Relaxed structures from a DFT study of a Si dangling bond (backed by three C) near the interface of nitrided SiO2 on the polar faces of 4H-SiC

They can include metastable forms and reference structures, such as a clean host or a free molecule. Learned potentials proposed many of the starting structures, and made any amorphous part.

A reaction's end (C83H3N13O62Si122), relaxed in r2SCAN:
283
Lattice="11.0972 0 0 -0.4268 11.089 0 -0.4669 -0.38 26.8402" pbc="T T T"
C 7.986 0.702 0.546
C 2.027 2.059 0.715
C 3.287 7.288 0.696
C 0.208 7.948 0.688
C 10.129 2.94 0.798
C 6.341 6.515 0.757
N 5.006 1.377 0.925
C 1.216 5.058 0.865
N 8.375 8.786 0.889
N 5.406 9.566 0.868
N 2.45 10.25 0.943
N 10.544 10.971 0.899
N 7.095 3.607 0.973
N 4.194 4.284 0.974
N 9.25 5.824 1.008
Si 9.729 1.135 1.31
Si 5.028 7.853 1.282
Si 1.994 8.551 1.334
Si 10.047 9.288 1.298
Si 7.104 10.007 1.256
Si 1.577 0.324 1.362
Si 6.681 1.902 1.353
Si 3.758 2.588 1.364
Si 0.764 3.332 1.427
Si 8.777 4.135 1.433
Si 5.842 4.776 1.438
Si 2.945 5.514 1.428
Si 8.049 7.076 1.405
Si 4.14 10.758 1.363
Si -0.158 6.25 1.468
C 9.684 1.133 3.215
C 6.711 1.856 3.244
C 4.994 7.772 3.2
C 1.993 8.497 3.231
C 10.126 9.239 3.212
C 7.13 10.028 3.187
C 1.579 0.378 3.252
C 3.713 2.591 3.26
C 0.746 3.333 3.294
C 8.832 4.087 3.3
C 5.856 4.828 3.304
C 2.883 5.563 3.296
C -0.118 6.287 3.319
C 7.981 7.056 3.28
C 4.143 10.733 3.251
Si 8.838 10.486 3.847
Si 6.277 0.139 3.88
Si 3.288 0.869 3.893
Si 0.301 1.604 3.886
Si 8.408 2.352 3.891
Si 5.427 3.089 3.9
Si 2.454 3.828 3.914
Si 10.548 4.561 3.924
Si 7.558 5.328 3.923
Si 4.584 6.062 3.906
Si 1.592 6.786 3.909
Si 9.691 7.538 3.907
Si 6.7 8.297 3.861
Si 3.711 9.005 3.865
Si 0.723 9.738 3.875
C 6.277 0.137 5.782
C 3.291 0.872 5.788
C 0.301 1.606 5.779
C 8.413 2.35 5.785
C 5.433 3.092 5.79
C 2.449 3.833 5.798
C 10.55 4.568 5.803
C 7.559 5.324 5.804
C 4.581 6.063 5.794
C 1.589 6.79 5.8
C 9.689 7.536 5.794
C 6.696 8.282 5.771
C 3.712 9.003 5.774
C 0.728 9.736 5.774
C 8.837 10.479 5.755
Si 1.582 0.37 6.399
Si 9.691 1.109 6.394
Si 6.708 1.859 6.416
Si 3.729 2.599 6.412
Si 0.737 3.334 6.409
Si 8.834 4.083 6.407
Si 5.853 4.823 6.421
Si 2.877 5.562 6.416
Si -0.127 6.303 6.411
Si 7.98 7.05 6.418
Si 4.996 7.783 6.417
Si 2.009 8.513 6.421
Si 10.118 9.258 6.411
Si 7.13 9.998 6.406
Si 4.142 10.728 6.412
C 1.586 0.365 8.28
C 9.691 1.105 8.275
C 6.708 1.862 8.307
C 3.734 2.603 8.291
C 0.738 3.337 8.29
C 8.829 4.089 8.281
C 5.849 4.822 8.311
C 2.879 5.562 8.296
C -0.131 6.309 8.289
C 7.983 7.045 8.312
C 4.994 7.778 8.31
C 2.007 8.512 8.321
C 10.12 9.261 8.306
C 7.128 9.995 8.302
C 4.141 10.727 8.311
Si -0.115 -0.105 8.935
Si 7.988 0.629 8.935
Si 4.999 1.367 8.94
Si 2.036 2.079 8.89
Si 10.095 2.838 8.869
Si 7.133 3.593 8.937
Si 4.146 4.327 8.949
Si 1.165 5.095 8.893
Si 9.269 5.805 8.934
Si 6.274 6.547 8.945
Si 8.414 8.773 8.941
Si 5.422 9.496 8.947
Si 3.289 7.28 8.957
Si 0.293 8.022 8.952
Si 2.432 10.236 8.955
C 10.088 2.837 10.72
C -0.107 -0.096 10.842
C 7.99 0.634 10.834
C 4.994 1.367 10.837
C 2.046 2.07 10.752
C 7.14 3.598 10.833
C 1.167 5.107 10.755
C 9.273 5.802 10.837
C 6.277 6.546 10.842
C 8.416 8.78 10.836
C 5.416 9.486 10.849
C 4.148 4.329 10.859
C 3.281 7.272 10.866
C 0.281 8.019 10.863
C 2.425 10.23 10.868
Si 0.734 3.335 11.158
Si 9.711 1.145 11.441
Si 6.702 1.874 11.446
Si 8.867 4.065 11.443
Si 7.992 7.049 11.442
Si 1.591 0.396 11.506
Si 3.706 2.601 11.467
Si 5.867 4.823 11.483
Si 2.847 5.542 11.494
Si -0.119 6.278 11.493
Si 4.988 7.753 11.497
Si 1.986 8.497 11.492
Si 10.12 9.282 11.481
Si 7.121 10.001 11.46
Si 4.142 10.727 11.467
C 0.736 3.33 12.883
C 9.727 1.173 13.341
C 6.686 1.885 13.316
C 8 7.06 13.308
C 7.112 10.01 13.348
C 3.691 2.612 13.378
C 8.903 4.052 13.364
C 5.906 4.833 13.399
C 2.827 5.505 13.434
C -0.126 6.255 13.449
C 4.97 7.725 13.42
C 1.97 8.487 13.378
C 10.115 9.314 13.392
C 4.139 10.714 13.359
C 1.594 0.418 13.5
Si 0.36 1.84 13.908
Si 8.408 2.36 13.933
Si 2.215 3.738 13.898
Si -0.372 4.385 13.91
Si 7.664 5.333 13.932
Si 3.686 8.985 13.936
Si 6.258 0.161 13.954
Si 3.336 0.889 14.015
Si 5.425 3.129 13.996
Si 9.679 7.586 13.964
Si 6.701 8.265 13.979
Si 8.807 10.555 13.952
Si 4.554 5.965 14.061
Si 1.569 6.734 14.089
Si 0.721 9.746 14.078
C 0.737 3.302 15.205
O 7.953 5.457 15.548
H 6.712 8.257 15.46
O 3.641 0.971 15.641
O 8.391 2.194 15.574
O 3.491 8.945 15.561
O 8.558 10.741 15.589
N 6.304 0.411 15.699
O 4.554 5.684 15.704
N 9.507 7.782 15.677
N 5.379 3.106 15.758
N 0.741 9.433 15.828
N 1.635 6.799 15.87
Si 7.927 0.757 16.202
Si 5.061 1.467 16.302
H 0.722 3.276 16.294
Si 2.138 8.44 16.302
Si 8.988 6.327 16.44
Si 5.015 4.499 16.738
O 10.359 5.45 16.71
Si -0.619 8.782 16.707
Si 0.614 6.261 17.186
O 6.128 5.173 17.72
O 0.034 7.69 17.732
O 7.923 0.871 17.782
O 3.917 3.935 17.837
O 8.225 6.779 17.762
O 2.599 8.419 17.83
O 9.761 9.696 17.835
O 4.91 1.521 17.919
Si 6.875 6.353 18.53
O 1.162 5.659 18.613
O 5.952 7.677 18.694
O 0.276 0.659 18.837
Si 3.997 2.593 18.758
O 2.514 1.992 18.968
Si 10.009 10.474 19.226
Si 7.621 0.385 19.284
O 6.025 10.343 19.326
Si 2.468 8.857 19.364
O 2.07 10.424 19.367
Si 1.721 0.743 19.572
Si 5.534 8.839 19.746
O 8.999 -0.247 19.8
O 7.435 5.815 19.941
Si 0.683 6.378 20.029
O 3.945 8.783 20.006
O 7.409 1.734 20.145
O 10.141 6.218 20.119
O 1.431 7.839 20.099
O 4.624 2.811 20.223
O -0.377 9.81 20.563
Si 8.805 5.522 20.754
O 8.925 3.893 20.865
O 6.231 8.448 21.144
O 1.422 0.863 21.175
Si 7.918 2.71 21.346
O 1.192 5.652 21.392
Si 5.126 2.617 21.744
Si 0.21 10.673 21.831
O 6.546 3.385 21.909
O 5.436 1.073 22.153
O 8.573 6.135 22.223
O 7.592 10.427 22.164
O 8.651 1.838 22.502
Si 6.604 9.205 22.506
O 10.525 0.045 22.775
O 3.983 3.119 22.755
O 1.261 9.902 22.798
Si 8.97 0.329 23.004
Si 1.293 5.782 22.996
O 5.306 9.807 23.25
O 2.348 6.921 23.443
Si 5.278 0.237 23.532
O 1.83 4.372 23.55
Si 7.728 6.609 23.494
O 7.335 8.162 23.455
O 6.395 5.704 23.666
O -0.099 6.128 23.732
O 3.717 0.226 23.867
Si 3.183 3.662 24.039
Si 2.035 10.356 24.156
O 8.623 0.011 24.572
O 4.59 7.318 24.695
O 6.139 0.866 24.774
O 4.198 4.68 24.782
Si 5.296 5.861 24.829
O 8.634 6.533 24.811
Si 2.992 7.523 24.789
O 2.573 9.058 24.93
O 1.504 0.13 25.124
O 2.647 2.533 25.068
Si 10.125 6.05 25.094
O -0.055 2.157 25.207
O 8.267 2.367 25.348
Si 7.599 0.865 25.512
O 9.982 4.467 25.459
Si 1.422 1.651 25.679
Si 9.733 2.91 25.82
O 2.526 6.701 26.119
O -0.288 7.145 26.118
O 6.131 5.862 26.207
H 0.794 4.685 26.615

A reaction's end (C83H3N13O62Si122), relaxed in r2SCAN:
283
Lattice="11.0972 0 0 -0.4268 11.089 0 -0.4669 -0.38 26.8402" pbc="T T T"
C 7.987 0.697 0.549
C 2.026 2.057 0.715
C 3.286 7.286 0.697
C 0.206 7.945 0.684
C 10.128 2.936 0.799
C 6.34 6.514 0.756
N 5.005 1.375 0.924
C 1.215 5.056 0.864
N 8.374 8.783 0.887
N 5.405 9.564 0.867
N 2.449 10.248 0.941
N 10.544 10.969 0.898
N 7.094 3.606 0.97
N 4.193 4.282 0.972
N 9.249 5.822 1.004
Si 9.73 1.132 1.314
Si 5.027 7.851 1.284
Si 1.993 8.549 1.332
Si 10.045 9.286 1.298
Si 7.103 10.004 1.259
Si 1.577 0.322 1.364
Si 6.68 1.9 1.354
Si 3.758 2.586 1.365
Si 0.763 3.33 1.428
Si 8.776 4.134 1.433
Si 5.842 4.774 1.438
Si 2.944 5.512 1.429
Si 8.048 7.074 1.407
Si 4.139 10.756 1.364
Si -0.159 6.248 1.467
C 9.684 1.132 3.216
C 6.71 1.855 3.244
C 4.993 7.772 3.199
C 1.992 8.496 3.229
C 10.125 9.238 3.21
C 7.129 10.027 3.187
C 1.578 0.377 3.251
C 3.713 2.59 3.26
C 0.745 3.332 3.293
C 8.831 4.087 3.299
C 5.856 4.827 3.302
C 2.882 5.562 3.295
C -0.12 6.287 3.316
C 7.98 7.056 3.279
C 4.142 10.732 3.25
Si 8.837 10.485 3.849
Si 6.277 0.139 3.881
Si 3.287 0.868 3.894
Si 0.3 1.603 3.887
Si 8.407 2.352 3.892
Si 5.426 3.089 3.901
Si 2.453 3.827 3.915
Si 10.547 4.56 3.924
Si 7.556 5.328 3.924
Si 4.583 6.062 3.907
Si 1.591 6.785 3.909
Si 9.69 7.538 3.907
Si 6.699 8.296 3.863
Si 3.71 9.005 3.865
Si 0.721 9.737 3.876
C 6.277 0.138 5.782
C 3.291 0.873 5.788
C 0.3 1.607 5.778
C 8.412 2.351 5.784
C 5.433 3.094 5.789
C 2.447 3.834 5.797
C 10.549 4.569 5.802
C 7.558 5.325 5.804
C 4.581 6.063 5.794
C 1.588 6.791 5.797
C 9.688 7.537 5.793
C 6.695 8.283 5.771
C 3.711 9.004 5.773
C 0.726 9.736 5.773
C 8.836 10.48 5.755
Si 1.582 0.37 6.399
Si 9.69 1.11 6.395
Si 6.707 1.86 6.418
Si 3.728 2.6 6.412
Si 0.735 3.335 6.408
Si 8.833 4.084 6.408
Si 5.853 4.825 6.423
Si 2.876 5.563 6.415
Si -0.128 6.305 6.411
Si 7.979 7.051 6.421
Si 4.995 7.785 6.42
Si 2.008 8.514 6.421
Si 10.117 9.258 6.413
Si 7.129 9.998 6.41
Si 4.142 10.729 6.414
C 1.585 0.367 8.279
C 9.69 1.107 8.274
C 6.707 1.865 8.307
C 3.734 2.605 8.29
C 0.735 3.339 8.289
C 8.827 4.091 8.28
C 5.849 4.825 8.313
C 2.878 5.564 8.292
C -0.132 6.312 8.286
C 7.982 7.048 8.313
C 4.994 7.78 8.311
C 2.006 8.515 8.318
C 10.118 9.263 8.308
C 7.128 9.996 8.304
C 4.142 10.728 8.311
Si -0.117 -0.102 8.935
Si 7.986 0.63 8.94
Si 4.998 1.368 8.94
Si 2.034 2.082 8.887
Si 10.092 2.841 8.869
Si 7.132 3.595 8.938
Si 4.145 4.33 8.947
Si 1.164 5.098 8.889
Si 9.269 5.808 8.934
Si 8.411 8.774 8.95
Si 6.274 6.552 8.952
Si 3.288 7.283 8.957
Si 0.293 8.026 8.952
Si 5.423 9.497 8.956
Si 2.432 10.238 8.954
C 2.044 2.074 10.749
C 10.086 2.84 10.721
C -0.109 -0.09 10.841
C 7.988 0.635 10.834
C 4.994 1.371 10.836
C 7.139 3.602 10.837
C 1.165 5.11 10.75
C 9.273 5.806 10.833
C 6.279 6.551 10.848
C 8.415 8.783 10.845
C 4.147 4.333 10.859
C 3.281 7.276 10.856
C 0.282 8.024 10.862
C 5.416 9.488 10.854
C 2.425 10.235 10.867
Si 0.732 3.34 11.153
Si 9.704 1.147 11.441
Si 6.703 1.873 11.445
Si 8.868 4.074 11.436
Si 1.591 0.4 11.5
Si 3.705 2.603 11.46
Si 5.864 4.833 11.475
Si 2.845 5.552 11.484
Si -0.12 6.282 11.484
Si 7.988 7.059 11.467
Si 4.993 7.76 11.522
Si 1.991 8.499 11.488
Si 10.117 9.288 11.478
Si 7.117 9.993 11.494
Si 4.145 10.728 11.468
C 0.734 3.333 12.879
C 9.726 1.18 13.344
C 6.682 1.893 13.319
C 8.013 7.056 13.324
C 3.686 2.616 13.373
C 8.902 4.061 13.381
C 5.897 4.843 13.412
C 2.821 5.507 13.423
C -0.119 6.261 13.447
C 4.956 7.724 13.41
C 1.97 8.498 13.377
C 10.115 9.326 13.388
C 7.114 10.014 13.359
C 4.141 10.719 13.359
C 1.594 0.427 13.494
Si 0.357 1.844 13.903
Si 8.404 2.36 13.933
Si 2.214 3.744 13.888
Si -0.363 4.394 13.902
Si 7.653 5.349 13.859
Si 9.681 7.594 13.937
Si 3.701 8.982 13.928
Si 6.269 0.15 13.952
Si 3.338 0.888 14.009
Si 5.415 3.127 13.98
Si 4.536 5.999 14.045
Si 8.788 10.558 13.951
Si 1.575 6.747 14.074
Si 0.722 9.756 14.063
Si 6.683 8.255 14.26
C 0.739 3.311 15.201
O 3.635 0.976 15.642
O 8.377 2.212 15.58
O 7.964 5.437 15.623
O 3.506 8.971 15.559
O 8.582 10.766 15.598
N 6.305 0.424 15.703
O 4.489 5.676 15.696
N 9.553 7.813 15.662
N 5.353 3.11 15.753
N 0.763 9.463 15.825
N 1.65 6.823 15.864
Si 7.928 0.759 16.2
Si 5.057 1.459 16.297
H 0.724 3.287 16.291
H 7.232 5.211 16.292
Si 2.157 8.469 16.286
Si 9.083 6.421 16.481
Si 4.956 4.49 16.702
O 10.385 5.466 16.712
Si -0.586 8.825 16.699
Si 0.653 6.288 17.18
O 6.252 5.192 17.509
O 0.018 7.698 17.728
O 7.922 0.882 17.784
O 8.244 6.811 17.769
O 2.581 8.439 17.827
O 9.792 9.726 17.833
O 4.908 1.538 17.918
O 3.981 3.989 17.915
Si 6.886 6.357 18.506
O 1.181 5.678 18.61
O 5.915 7.623 18.708
Si 4.02 2.6 18.785
O 0.283 0.692 18.853
O 2.528 2.02 18.987
Si 10.023 10.498 19.228
Si 7.623 0.374 19.276
O 6.038 10.315 19.306
Si 2.458 8.873 19.362
O 2.078 10.445 19.377
Si 1.73 0.767 19.587
Si 5.525 8.825 19.742
O 9.005 -0.249 19.797
O 7.431 5.727 19.877
Si 0.679 6.387 20.025
O 3.938 8.782 19.999
O 10.133 6.197 20.097
O 1.418 7.854 20.095
O 7.402 1.714 20.153
O 4.65 2.806 20.245
O -0.364 9.828 20.561
Si 8.802 5.488 20.732
O 8.938 3.865 20.862
O 6.232 8.435 21.134
O 1.43 0.878 21.19
Si 7.928 2.684 21.352
O 1.185 5.662 21.386
Si 5.145 2.609 21.768
Si 0.222 10.679 21.838
O 6.568 3.374 21.925
O 5.45 1.063 22.163
O 8.532 6.131 22.177
O 7.603 10.407 22.163
O 8.664 1.815 22.503
Si 6.605 9.192 22.501
O 10.534 0.028 22.786
O 4 3.114 22.77
O 1.277 9.903 22.793
Si 8.977 0.306 23.012
Si 1.291 5.779 22.993
O 5.306 9.795 23.24
O 2.339 6.92 23.443
O 7.329 8.144 23.447
Si 5.284 0.224 23.539
O 1.836 4.367 23.529
Si 7.715 6.589 23.477
O 6.381 5.689 23.658
O -0.106 6.113 23.723
O 3.723 0.222 23.872
Si 3.183 3.659 24.044
Si 2.04 10.354 24.159
O 8.623 -0.009 24.577
O 4.586 7.314 24.685
O 6.144 0.848 24.78
O 4.189 4.681 24.79
Si 5.291 5.858 24.831
O 8.631 6.506 24.783
Si 2.989 7.519 24.79
O 2.575 9.055 24.931
O 1.505 0.127 25.12
O 2.641 2.531 25.067
Si 10.122 6.038 25.09
O -0.058 2.147 25.206
O 8.271 2.353 25.343
Si 7.604 0.851 25.52
O 9.983 4.457 25.457
Si 1.42 1.646 25.683
Si 9.732 2.9 25.822
O 2.524 6.698 26.118
O -0.301 7.141 26.11
O 6.131 5.866 26.203
H 0.793 4.682 26.614

A reaction's end (C83H3N13O62Si122), relaxed in HSE06:
283
Lattice="11.0972 0 0 -0.4268 11.089 0 -0.4669 -0.38 26.8402" pbc="T T T"
C 7.991 0.7 0.56
C 2.033 2.06 0.729
C 3.289 7.291 0.705
C 0.206 7.943 0.693
C 10.132 2.938 0.819
C 6.338 6.516 0.765
N 5.009 1.376 0.948
C 1.216 5.058 0.884
N 8.375 8.785 0.91
N 5.407 9.565 0.891
N 10.546 10.969 0.919
N 7.097 3.607 0.994
N 4.196 4.283 0.996
N 9.249 5.822 1.03
N 2.452 10.248 0.963
Si 9.732 1.132 1.327
Si 5.028 7.853 1.304
Si 1.993 8.549 1.348
Si 10.047 9.286 1.314
Si 7.105 10.006 1.276
Si 1.579 0.323 1.377
Si 6.684 1.901 1.37
Si 3.762 2.588 1.384
Si 0.768 3.331 1.443
Si 2.947 5.516 1.443
Si 8.047 7.075 1.422
Si 4.141 10.757 1.385
Si 8.777 4.135 1.452
Si 5.844 4.777 1.455
Si -0.16 6.248 1.485
C 9.685 1.132 3.228
C 4.994 7.772 3.215
C 1.993 8.496 3.243
C 10.127 9.237 3.224
C 7.13 10.029 3.2
C 1.58 0.378 3.264
C 6.712 1.855 3.258
C 3.715 2.59 3.275
C 0.748 3.332 3.308
C 8.832 4.086 3.316
C 5.857 4.828 3.318
C 2.884 5.564 3.309
C -0.119 6.287 3.333
C 7.979 7.056 3.293
C 4.143 10.732 3.268
Si 6.278 0.139 3.892
Si 3.288 0.869 3.905
Si 0.301 1.603 3.896
Si 8.409 2.351 3.902
Si 5.428 3.088 3.91
Si 2.455 3.829 3.925
Si 10.549 4.559 3.934
Si 7.558 5.328 3.934
Si 4.584 6.062 3.918
Si 1.592 6.786 3.92
Si 9.69 7.537 3.917
Si 6.699 8.297 3.873
Si 3.71 9.005 3.877
Si 0.723 9.737 3.885
Si 8.839 10.485 3.857
C 6.277 0.137 5.79
C 3.291 0.872 5.796
C 0.301 1.606 5.786
C 8.413 2.349 5.792
C 5.434 3.092 5.797
C 2.449 3.834 5.805
C 10.55 4.568 5.811
C 7.558 5.324 5.812
C 4.581 6.062 5.802
C 1.588 6.79 5.807
C 9.688 7.536 5.8
C 6.695 8.282 5.778
C 3.711 9.003 5.781
C 0.728 9.735 5.78
C 8.837 10.478 5.761
Si 1.582 0.369 6.402
Si 9.691 1.108 6.397
Si 6.708 1.859 6.421
Si 3.729 2.599 6.415
Si 0.737 3.334 6.413
Si 8.834 4.083 6.41
Si 5.853 4.823 6.426
Si 2.877 5.563 6.42
Si -0.128 6.303 6.414
Si 7.979 7.05 6.423
Si 4.995 7.784 6.422
Si 2.008 8.512 6.427
Si 10.118 9.257 6.415
Si 7.129 9.998 6.41
Si 4.142 10.728 6.417
C 1.585 0.364 8.281
C 9.69 1.103 8.275
C 6.707 1.862 8.309
C 3.734 2.603 8.292
C 0.737 3.336 8.293
C 8.828 4.089 8.281
C 5.848 4.821 8.313
C 2.879 5.562 8.296
C -0.133 6.309 8.289
C 7.981 7.045 8.314
C 4.993 7.778 8.312
C 2.006 8.511 8.323
C 10.12 9.261 8.307
C 7.127 9.995 8.303
C 4.14 10.727 8.312
Si -0.116 -0.105 8.934
Si 7.987 0.629 8.934
Si 4.998 1.366 8.939
Si 2.036 2.078 8.886
Si 10.093 2.837 8.864
Si 7.131 3.593 8.936
Si 4.145 4.327 8.949
Si 1.164 5.097 8.889
Si 9.268 5.805 8.932
Si 6.272 6.547 8.944
Si 8.413 8.773 8.939
Si 5.42 9.495 8.946
Si 3.288 7.279 8.957
Si 0.292 8.022 8.951
Si 2.43 10.235 8.954
C 2.046 2.068 10.745
C 10.085 2.836 10.712
C 1.166 5.109 10.748
C -0.109 -0.096 10.838
C 7.988 0.635 10.829
C 4.992 1.367 10.832
C 7.138 3.599 10.828
C 9.272 5.802 10.832
C 6.275 6.546 10.838
C 8.414 8.781 10.831
C 5.413 9.485 10.845
C 4.147 4.33 10.856
C 3.279 7.271 10.862
C 0.279 8.018 10.858
C 2.423 10.23 10.864
Si 0.732 3.335 11.139
Si 9.709 1.145 11.433
Si 6.699 1.874 11.437
Si 8.866 4.065 11.434
Si 7.99 7.049 11.433
Si 1.59 0.396 11.501
Si 3.704 2.601 11.46
Si 5.865 4.823 11.477
Si 2.844 5.541 11.489
Si -0.121 6.277 11.487
Si 4.985 7.752 11.491
Si 1.984 8.496 11.484
Si 10.117 9.282 11.473
Si 7.119 10.001 11.451
Si 4.139 10.727 11.459
C 0.734 3.33 12.862
C 9.727 1.173 13.33
C 6.683 1.887 13.305
C 7.999 7.061 13.296
C 7.108 10.012 13.335
C 4.135 10.713 13.348
C 3.687 2.614 13.367
C 8.903 4.051 13.351
C 5.906 4.833 13.39
C 2.823 5.503 13.425
C -0.129 6.253 13.439
C 4.967 7.722 13.412
C 1.966 8.485 13.368
C 10.11 9.315 13.381
C 1.591 0.419 13.487
Si 6.253 0.164 13.94
Si 0.358 1.842 13.886
Si 8.406 2.359 13.919
Si 2.209 3.736 13.879
Si -0.373 4.383 13.89
Si 7.666 5.334 13.918
Si 3.682 8.983 13.924
Si 8.801 10.557 13.939
Si 3.334 0.891 14
Si 5.42 3.13 13.986
Si 9.677 7.585 13.952
Si 6.699 8.266 13.963
Si 4.551 5.962 14.052
Si 1.565 6.734 14.08
Si 0.717 9.745 14.062
C 0.733 3.3 15.175
H 6.714 8.263 15.443
O 7.964 5.458 15.529
O 3.483 8.942 15.546
O 3.639 0.974 15.622
O 8.387 2.193 15.558
O 8.546 10.742 15.573
N 6.298 0.417 15.682
N 5.373 3.107 15.747
O 4.548 5.674 15.692
N 9.508 7.781 15.664
N 0.735 9.431 15.807
N 1.631 6.8 15.859
Si 7.918 0.759 16.183
Si 5.054 1.47 16.285
H 0.717 3.272 16.263
Si 2.127 8.443 16.282
Si 8.994 6.324 16.425
Si 5.015 4.497 16.73
O 10.364 5.45 16.694
Si -0.617 8.78 16.691
Si 0.611 6.264 17.175
O 6.127 5.181 17.703
O 8.228 6.771 17.745
O 0.029 7.689 17.716
O 7.91 0.87 17.762
O 3.931 3.933 17.84
O 2.577 8.448 17.81
O 9.785 9.702 17.823
O 4.902 1.519 17.9
Si 6.884 6.348 18.519
O 1.156 5.665 18.604
O 5.97 7.673 18.698
O 0.284 0.663 18.827
Si 3.999 2.587 18.752
O 2.516 1.992 18.959
Si 10.018 10.481 19.214
Si 7.623 0.379 19.263
Si 2.465 8.863 19.35
O 6.031 10.336 19.312
O 2.073 10.429 19.388
Si 1.722 0.749 19.57
Si 5.536 8.838 19.735
O 9.002 -0.251 19.77
O 7.448 5.804 19.924
Si 0.683 6.382 20.023
O 3.946 8.774 19.972
O 7.415 1.722 20.131
O 10.145 6.208 20.122
O 1.428 7.843 20.08
O 4.62 2.783 20.222
O -0.376 9.833 20.562
Si 8.809 5.507 20.747
O 8.927 3.879 20.851
O 6.21 8.463 21.146
O 1.414 0.885 21.168
Si 7.917 2.7 21.33
O 1.192 5.674 21.394
Si 5.129 2.608 21.741
Si 0.209 10.697 21.829
O 6.547 3.38 21.884
O 5.446 1.075 22.173
O 8.569 6.108 22.218
O 7.62 10.411 22.159
O 8.638 1.832 22.494
Si 6.617 9.205 22.503
O 10.528 0.066 22.775
O 3.996 3.118 22.756
O 1.263 9.935 22.797
Si 8.97 0.33 23.003
Si 1.294 5.78 22.998
O 5.34 9.818 23.27
O 7.348 8.147 23.431
Si 5.294 0.239 23.55
O 1.844 4.367 23.521
Si 7.736 6.596 23.49
O 2.338 6.918 23.46
O 6.402 5.701 23.686
O -0.09 6.107 23.753
O 3.734 0.216 23.882
Si 3.19 3.663 24.032
Si 2.038 10.366 24.16
O 8.618 0.015 24.567
O 4.583 7.318 24.683
O 6.145 0.87 24.795
O 4.197 4.685 24.777
Si 5.292 5.867 24.836
O 8.645 6.533 24.803
Si 2.989 7.527 24.797
O 2.558 9.058 24.925
O 1.518 0.144 25.131
O 2.647 2.546 25.07
Si 10.129 6.046 25.109
O -0.045 2.17 25.232
O 8.282 2.361 25.367
Si 7.607 0.863 25.524
O 9.978 4.47 25.489
Si 1.433 1.661 25.692
Si 9.74 2.911 25.843
O 2.545 6.721 26.141
O -0.297 7.138 26.141
O 6.103 5.877 26.225
H 0.788 4.684 26.635
